Relaxed structures from a DFT study of gaseous Sr(OH)2; name: dihydroxostrontium

They can include metastable forms and fragments. An ion may have rearranged or come apart. Learned potentials proposed many of the starting structures.

The neutral form of Sr(OH)2 (2 H, 2 O and 1 Sr atoms, singlet), relaxed in ωB97X-D3(BJ):
5
pbc="F F F"
Sr 0.615 0.27 0.165
O 0.515 0.145 -2.007
H 0.341 0.036 -2.938
O -0.448 -0.117 2.025
H -1.022 -0.334 2.755

The cation of Sr(OH)2 (2 H, 2 O and 1 Sr atoms, charge +1, doublet), relaxed in ωB97X-D3(BJ):
5
pbc="F F F"
Sr 1.592 0.696 0.74
O 0.331 0.324 -1.02
H -0.405 0.037 -1.571
O -0.334 -0.323 1.019
H -1.184 -0.734 0.832

The anion of Sr(OH)2 (2 H, 2 O and 1 Sr atoms, charge -1, doublet), relaxed in ωB97X-D3(BJ):
5
pbc="F F F"
Sr 0.921 0.477 0.259
O 0.473 0.103 -1.879
H 0.21 -0.089 -2.775
O -0.477 -0.106 1.878
H -1.128 -0.385 2.516
